Relaxed surfaces of ZnS (P63mc)

Miller indices refer to the conventional cell with roughly a = 3.8 Å, c = 31.2 Å. A slab's termination, or an adsorbate's site, needn't be the most stable one. Unless it was free, the lattice is the bulk crystal's, which may come from another functional.

A (11-20) slab (60 S and 60 Zn atoms), relaxed in r2SCAN:
120
Lattice="6.5994 0 0 0 31.1328 0 0 0 23.4655" pbc="T T F"
S 6.501 2.319 6.831
S 0.049 8.596 6.829
S 4.453 11.677 6.84
S 2.27 14.786 6.839
S 0.098 17.885 6.831
S 6.55 24.162 6.829
S 2.147 27.243 6.84
S 4.329 30.352 6.839
S 2.224 5.424 6.872
S 4.375 20.991 6.872
Zn 6.293 0.154 7.411
Zn 1.834 3.282 7.429
Zn 0.277 6.434 7.38
Zn 4.676 9.511 7.412
Zn 2.492 12.621 7.411
Zn 0.306 15.72 7.411
Zn 4.765 18.848 7.429
Zn 6.323 22 7.38
Zn 1.924 25.078 7.412
Zn 4.107 28.187 7.411
Zn 5.499 3.071 8.772
Zn 3.274 6.154 8.789
Zn 1.084 9.298 8.777
Zn 5.484 12.405 8.776
Zn 3.297 15.528 8.773
Zn 1.1 18.637 8.772
Zn 3.325 21.721 8.789
Zn 5.516 24.865 8.777
Zn 1.115 27.972 8.776
Zn 3.302 31.094 8.773
S 3.286 2.297 8.898
S 5.486 5.412 8.882
S 3.281 8.504 8.901
S 1.089 11.633 8.905
S 5.497 14.741 8.903
S 3.314 17.864 8.898
S 1.114 20.978 8.882
S 3.319 24.07 8.901
S 5.51 27.199 8.905
S 1.102 30.308 8.903
S 6.576 2.292 10.741
S 6.593 8.527 10.741
S 4.401 11.636 10.743
S 2.214 14.752 10.742
S 0.023 17.858 10.741
S 0.007 24.094 10.741
S 2.198 27.202 10.743
S 4.386 30.318 10.742
Zn 2.186 3.068 10.83
S 2.187 5.411 10.758
Zn 6.581 6.189 10.815
Zn 4.382 9.295 10.825
Zn 2.194 12.412 10.83
Zn 0.005 15.52 10.828
Zn 4.414 18.634 10.83
S 4.412 20.978 10.758
Zn 0.019 21.755 10.815
Zn 2.217 24.861 10.825
Zn 4.405 27.978 10.83
Zn 6.595 31.086 10.828
Zn 5.486 3.068 12.635
Zn 1.083 9.295 12.641
Zn 5.494 12.412 12.636
Zn 3.305 15.52 12.637
Zn 1.114 18.634 12.635
Zn 5.517 24.861 12.641
Zn 1.105 27.978 12.636
Zn 3.295 31.086 12.637
S 3.276 2.292 12.724
S 5.487 5.411 12.708
Zn 3.281 6.189 12.651
S 3.293 8.527 12.725
S 1.101 11.636 12.722
S 5.514 14.752 12.723
S 3.323 17.858 12.724
S 1.113 20.978 12.708
Zn 3.319 21.755 12.651
S 3.306 24.094 12.725
S 5.498 27.202 12.722
S 1.086 30.318 12.723
S 6.586 2.297 14.567
S 2.186 5.412 14.584
S 6.58 8.504 14.565
S 4.389 11.633 14.56
S 2.198 14.741 14.562
S 0.014 17.864 14.567
S 4.414 20.978 14.584
S 0.019 24.07 14.565
S 2.21 27.199 14.56
S 4.402 30.308 14.562
Zn 2.2 3.071 14.693
Zn 6.574 6.154 14.677
Zn 4.383 9.298 14.688
Zn 2.185 12.405 14.69
Zn 6.597 15.528 14.693
Zn 4.4 18.637 14.693
Zn 0.026 21.721 14.677
Zn 2.216 24.865 14.688
Zn 4.415 27.972 14.69
Zn 0.003 31.094 14.693
Zn 5.134 3.282 16.037
Zn 1.466 18.848 16.037
Zn 2.993 0.154 16.055
Zn 3.576 6.434 16.086
Zn 1.376 9.511 16.053
Zn 5.792 12.621 16.055
Zn 3.606 15.72 16.055
Zn 3.023 22 16.086
Zn 5.223 25.078 16.053
Zn 0.808 28.187 16.055
S 3.202 2.319 16.635
S 5.524 5.424 16.594
S 3.349 8.596 16.636
S 1.153 11.677 16.626
S 5.57 14.786 16.626
S 3.398 17.885 16.635
S 1.075 20.991 16.594
S 3.251 24.162 16.636
S 5.447 27.243 16.626
S 1.029 30.352 16.626

A (11-21) slab (60 S and 60 Zn atoms), relaxed in r2SCAN with the first 44 atoms held:
120
Lattice="6.5994 0 0 3.2997 31.191 0 0 0 25.2067" pbc="T T F"
S 6.599 23.852 10.583
Zn 8.799 24.628 10.631
S 8.799 26.957 10.773
Zn 4.4 27.734 10.821
S 4.4 30.063 10.963
Zn 6.599 30.839 11.011
S 3.3 1.977 11.153
Zn 5.5 2.759 11.201
S 5.5 5.092 11.344
Zn 3.3 5.87 11.391
S 3.3 8.198 11.534
Zn 1.1 8.974 11.581
S 7.699 11.304 11.724
Zn 5.5 12.08 11.771
S 5.5 14.409 11.914
Zn 3.3 15.186 11.961
S 3.3 17.515 12.104
Zn 7.699 18.296 12.152
S 7.699 20.629 12.294
Zn 3.3 21.407 12.342
S 3.3 23.735 12.485
Zn 5.5 24.512 12.532
S 5.5 26.841 12.675
Zn 7.699 27.617 12.722
S 7.699 29.947 12.865
Zn 3.3 30.723 12.912
S 6.599 1.861 13.055
Zn 2.2 2.642 13.102
S 2.2 4.976 13.245
Zn 6.599 5.753 13.293
S 6.599 8.082 13.435
Zn 4.4 8.858 13.483
S 4.4 11.187 13.625
Zn 2.2 11.964 13.673
S 2.2 14.293 13.815
Zn 6.599 15.069 13.863
S 6.599 17.398 14.005
Zn 4.4 18.18 14.053
S 4.4 20.513 14.196
Zn 6.599 21.291 14.244
S 6.599 23.619 14.386
Zn 8.799 24.395 14.434
S 8.799 26.725 14.576
Zn 4.4 27.501 14.624
S 8.737 27.124 6.815
S 4.364 30.366 7.053
S 3.234 2.228 7.233
S 5.548 5.334 7.45
Zn 3.964 28.155 7.361
S 3.363 8.496 7.61
Zn 3.043 0.009 7.669
S 7.761 11.573 7.806
Zn 5.166 3.148 7.861
Zn 3.594 6.294 8.006
S 5.57 14.672 7.996
Zn 1.386 9.368 8.222
S 3.391 17.767 8.185
Zn 5.793 12.469 8.408
S 7.659 20.849 8.421
Zn 3.602 15.567 8.598
S 3.18 24.002 8.604
Zn 7.786 27.748 8.698
Zn 8.049 18.683 8.818
S 5.501 27.112 8.858
Zn 3.011 21.825 8.985
Zn 3.31 30.927 9.009
Zn 5.144 24.911 9.127
S 7.725 30.129 9.112
Zn 2.231 2.843 9.212
S 6.615 2.086 9.274
S 2.2 5.195 9.446
Zn 6.586 5.928 9.412
S 6.586 8.282 9.648
Zn 4.383 9.062 9.606
S 4.385 11.399 9.84
Zn 2.178 12.167 9.793
S 2.187 14.502 10.03
Zn 6.581 15.278 9.983
S 6.594 17.607 10.223
Zn 4.384 18.391 10.173
S 4.416 20.715 10.422
Zn 6.61 21.521 10.353
S 4.422 29.828 14.764
Zn 6.633 30.613 14.857
S 3.313 1.756 14.957
Zn 5.537 2.514 15.061
S 5.491 4.862 15.152
Zn 3.274 5.588 15.254
S 3.278 7.948 15.326
Zn 1.073 8.717 15.446
S 7.676 11.067 15.515
Zn 5.466 11.818 15.639
S 5.475 14.173 15.707
Zn 3.263 14.922 15.826
S 3.269 17.282 15.897
Zn 7.645 18.026 16.022
S 7.669 20.409 16.144
Zn 7.393 27.693 16.1
Zn 3.332 21.034 16.173
S 3.436 23.445 16.218
Zn 5.626 24.494 16.347
Zn 9.617 30.737 16.296
Zn 1.857 2.652 16.471
S 5.423 26.714 16.588
Zn 6.883 5.788 16.706
S 7.637 29.796 16.798
Zn 4.676 8.858 16.866
S 6.514 1.671 16.992
S 2.239 4.762 17.146
Zn 2.483 11.954 17.061
Zn 6.889 15.04 17.254
S 6.656 7.921 17.372
Zn 4.716 18.121 17.437
S 4.453 10.997 17.552
Zn 8.385 23.559 17.568
S 2.263 14.096 17.745
Zn 6.199 21.266 17.674
S 6.676 17.186 17.948
S 4.274 20.239 18.126
S 6.428 23.432 18.38

A (21-30) slab (90 S and 90 Zn atoms), relaxed in r2SCAN:
180
Lattice="10.0808 0 0 0 31.1328 0 0 0 25.996" pbc="T T F"
S 0.706 21.003 6.817
S 3.011 17.877 7.239
S 2.868 24.183 7.17
Zn 1.04 18.925 7.453
S 5.029 27.267 7.622
S 5.157 14.761 7.686
Zn 2.502 22.062 7.681
Zn 3.157 15.754 7.861
S 7.149 21.027 8.006
S 7.322 11.659 8.134
Zn 4.657 25.128 8.133
S 7.187 30.359 8.066
Zn 5.315 12.625 8.309
Zn 9.286 21.882 8.392
S 9.308 24.151 8.414
S 9.333 2.306 8.528
S 9.499 8.572 8.563
S 9.373 17.861 8.567
Zn 6.819 28.205 8.572
Zn 7.483 9.509 8.748
Zn 7.346 18.961 8.681
Zn 1.333 25.005 8.745
S 1.386 27.284 8.848
Zn 8.99 0.119 9.016
S 1.532 5.391 9.028
S 1.449 14.716 9.007
Zn 9.619 6.402 9.154
Zn 9.495 15.713 9.17
Zn 3.496 28.105 9.174
Zn 3.634 18.686 9.333
S 3.547 30.396 9.294
S 3.609 20.994 9.411
Zn 1.03 3.221 9.498
S 3.617 11.593 9.459
Zn 5.657 0.058 9.622
Zn 1.576 12.55 9.624
S 5.711 2.375 9.744
Zn 5.807 21.784 9.704
Zn 5.781 15.531 9.796
S 5.789 8.484 9.904
S 5.767 17.85 9.879
S 5.772 24.096 9.86
Zn 3.742 9.413 10.071
Zn 7.984 24.863 10.084
Zn 7.854 2.92 10.197
Zn 7.931 12.379 10.262
S 7.935 27.194 10.308
S 7.983 5.359 10.36
S 7.903 14.713 10.362
Zn 5.949 6.271 10.462
Zn 0.06 27.956 10.521
S 10.073 20.993 10.574
Zn 0.008 9.246 10.706
S 10.059 11.594 10.826
Zn 0.026 18.703 10.764
S 0.021 30.298 10.77
S 2.187 17.853 11.035
S 2.153 24.108 10.968
Zn 2.231 31.053 10.979
Zn 2.165 6.084 11.122
Zn 2.136 21.798 11.061
S 2.185 2.275 11.22
Zn 2.192 15.552 11.25
S 2.138 8.461 11.263
S 4.314 27.214 11.413
Zn 4.417 2.979 11.475
S 4.352 14.74 11.499
Zn 4.28 24.892 11.471
S 4.315 5.366 11.67
Zn 4.359 12.431 11.714
S 6.477 20.973 11.864
Zn 6.438 28 11.893
S 6.473 30.328 11.864
S 6.514 11.628 11.969
Zn 6.471 18.64 12.005
Zn 6.527 9.308 12.15
Zn 8.653 21.755 12.218
S 8.644 17.842 12.344
S 8.637 24.086 12.288
S 8.646 2.282 12.372
S 8.676 8.502 12.414
Zn 8.605 31.074 12.369
Zn 8.675 6.152 12.509
Zn 8.623 15.513 12.516
Zn 0.737 24.856 12.588
S 0.718 27.189 12.734
S 0.723 14.737 12.81
Zn 0.715 3.044 12.854
S 0.754 5.392 12.862
Zn 0.706 12.408 12.984
Zn 2.894 27.974 13.012
Zn 2.885 18.61 13.142
S 2.846 20.958 13.134
S 2.878 30.303 13.186
S 2.883 11.623 13.262
Zn 2.863 9.29 13.408
Zn 5.006 21.719 13.487
Zn 5.058 31.079 13.48
Zn 5.077 15.507 13.627
S 5.035 17.849 13.624
S 5.006 24.068 13.582
S 5.038 2.275 13.652
S 5.044 8.52 13.708
Zn 5.028 6.188 13.778
Zn 7.154 24.875 13.846
Zn 7.21 3.073 13.991
S 7.167 27.194 14.027
S 7.205 5.406 14.132
Zn 7.243 12.434 14.103
S 7.208 14.762 14.132
S 9.366 20.933 14.326
Zn 9.323 27.997 14.282
Zn 9.401 9.326 14.525
Zn 9.264 18.545 14.521
S 9.33 30.306 14.497
S 9.367 11.648 14.584
S 1.462 24.027 14.733
Zn 1.408 31.119 14.746
S 1.415 17.841 14.776
Zn 1.465 6.232 14.935
Zn 1.436 21.65 14.874
S 1.413 2.286 14.961
S 1.448 8.542 15.028
Zn 1.369 15.486 15.017
Zn 3.574 3.137 15.232
S 3.58 14.732 15.226
S 3.622 27.16 15.17
Zn 3.592 24.813 15.29
S 3.608 5.427 15.422
Zn 3.54 12.389 15.475
Zn 7.732 21.837 15.534
S 5.698 20.926 15.636
S 5.778 30.28 15.634
S 5.746 11.628 15.688
Zn 5.75 27.945 15.734
Zn 5.827 18.486 15.8
Zn 5.697 9.296 15.912
Zn 9.939 24.98 15.925
S 7.914 2.283 16.117
S 7.909 8.53 16.136
S 7.892 24.051 16.092
Zn 7.9 31.097 16.201
Zn 7.874 6.218 16.292
S 7.97 17.941 16.252
Zn 8.024 15.624 16.374
Zn 2.025 28.117 16.372
Zn 2.571 18.788 16.498
S 10.065 27.159 16.537
S 10.072 5.428 16.585
Zn 10.047 3.12 16.664
S 0.054 14.83 16.702
Zn 4.186 0.147 16.826
Zn 0.105 12.539 16.822
Zn 4.062 21.969 16.842
Zn 4.691 15.685 16.98
S 2.069 20.957 16.968
S 2.151 30.282 16.989
S 2.215 11.718 17.148
Zn 6.198 25.075 17.248
Zn 6.335 3.395 17.315
Zn 2.267 9.438 17.251
S 4.308 2.294 17.429
Zn 6.863 12.639 17.424
S 4.183 24.139 17.434
S 4.349 17.873 17.468
Zn 4.395 6.316 17.604
S 4.373 8.585 17.582
Zn 8.366 28.192 17.687
Zn 9.024 9.562 17.863
S 6.494 14.793 17.93
S 6.359 27.225 17.862
S 6.532 5.461 17.99
Zn 0.444 0.188 18.135
Zn 1.098 6.495 18.315
S 8.524 30.327 18.31
S 8.653 11.701 18.374
Zn 2.56 3.359 18.543
S 0.589 2.311 18.757
S 0.732 8.616 18.826
S 2.894 5.437 19.179

A (11-22) slab (60 S and 60 Zn atoms), relaxed in r2SCAN with the first 48 atoms held:
120
Lattice="6.5994 0 0 0 31.3651 0 0 0 25.0024" pbc="T T F"
S 3.3 7.805 10.374
S 0 23.488 10.374
Zn 1.1 8.577 10.468
Zn 2.2 24.26 10.468
S 1.1 10.894 10.752
Zn 5.5 11.666 10.846
S 2.2 26.576 10.752
Zn 4.4 27.348 10.846
S 5.5 13.982 11.13
S 4.4 29.665 11.13
Zn 3.3 14.754 11.224
Zn 0 30.437 11.224
S 0 1.388 11.508
S 3.3 17.07 11.508
Zn 2.2 2.165 11.603
Zn 1.1 17.847 11.603
S 2.2 4.485 11.887
S 1.1 20.168 11.887
Zn 0 5.258 11.982
Zn 3.3 20.941 11.982
S 0 7.574 12.265
S 3.3 23.256 12.265
Zn 4.4 8.346 12.359
Zn 5.5 24.029 12.359
S 4.4 10.662 12.643
S 5.5 26.345 12.643
Zn 2.2 11.434 12.737
Zn 1.1 27.117 12.737
S 2.2 13.751 13.021
S 1.1 29.433 13.021
Zn 0 14.523 13.115
Zn 3.3 30.205 13.115
S 3.3 1.156 13.399
S 0 16.839 13.399
Zn 5.5 1.933 13.494
Zn 4.4 17.616 13.494
S 5.5 4.254 13.778
S 4.4 19.936 13.778
Zn 3.3 5.027 13.873
Zn 0 20.71 13.873
S 3.3 7.342 14.156
S 0 23.025 14.156
Zn 1.1 8.115 14.25
Zn 2.2 23.797 14.25
S 1.1 10.431 14.534
S 2.2 26.113 14.534
Zn 5.5 11.203 14.628
Zn 4.4 26.886 14.628
S 1.176 11.309 6.804
S 2.123 26.991 6.804
S 5.539 14.509 7.246
S 4.36 30.192 7.246
Zn 5.939 12.279 7.418
Zn 3.96 27.961 7.418
S 6.532 1.865 7.617
S 3.367 17.547 7.617
Zn 3.562 15.305 7.91
Zn 6.337 30.987 7.91
S 2.251 4.939 8.032
S 1.048 20.622 8.032
Zn 1.865 2.741 8.3
Zn 1.434 18.424 8.3
S 0.125 8.071 8.411
S 3.175 23.754 8.411
Zn 0.299 5.866 8.656
Zn 2.12 11.792 8.728
Zn 3.001 21.549 8.656
Zn 1.18 27.474 8.728
S 4.404 11.157 8.853
S 5.495 26.84 8.853
Zn 4.76 8.936 8.987
Zn 5.139 24.618 8.987
Zn 6.597 14.948 9.224
Zn 3.303 30.63 9.224
S 2.181 14.153 9.292
S 1.119 29.835 9.292
Zn 5.519 2.362 9.615
Zn 4.381 18.045 9.615
S 3.311 1.592 9.651
S 6.588 17.275 9.651
S 5.49 4.683 10.026
Zn 3.297 5.48 9.997
S 4.409 20.366 10.026
Zn 0.003 21.163 9.997
S 5.474 13.528 14.915
S 4.425 29.211 14.915
Zn 3.256 14.281 15.043
Zn 0.043 29.963 15.043
S 0.034 0.941 15.289
S 3.266 16.624 15.289
Zn 2.262 1.67 15.439
Zn 1.037 17.352 15.439
S 2.23 4.043 15.723
S 1.07 19.726 15.723
Zn 6.565 4.656 15.777
Zn 3.334 20.339 15.777
S 6.463 7.067 15.974
S 3.437 22.749 15.974
Zn 2.505 11.299 16.112
Zn 0.795 26.982 16.112
Zn 4.273 8.098 16.162
Zn 5.626 23.78 16.162
S 4.477 10.306 16.543
Zn 0.28 14.323 16.5
S 5.422 25.989 16.543
Zn 3.02 30.006 16.5
Zn 5.191 1.687 16.873
S 2.261 13.366 16.942
Zn 4.708 17.37 16.873
S 1.038 29.049 16.942
S 3.228 0.733 17.331
Zn 3.703 4.802 17.296
Zn 1.514 7.086 17.326
S 0.072 16.415 17.331
Zn 6.197 20.485 17.296
Zn 1.785 22.768 17.326
S 5.631 3.761 17.692
S 4.268 19.444 17.692
S 3.471 6.925 18.132
S 6.428 22.608 18.132
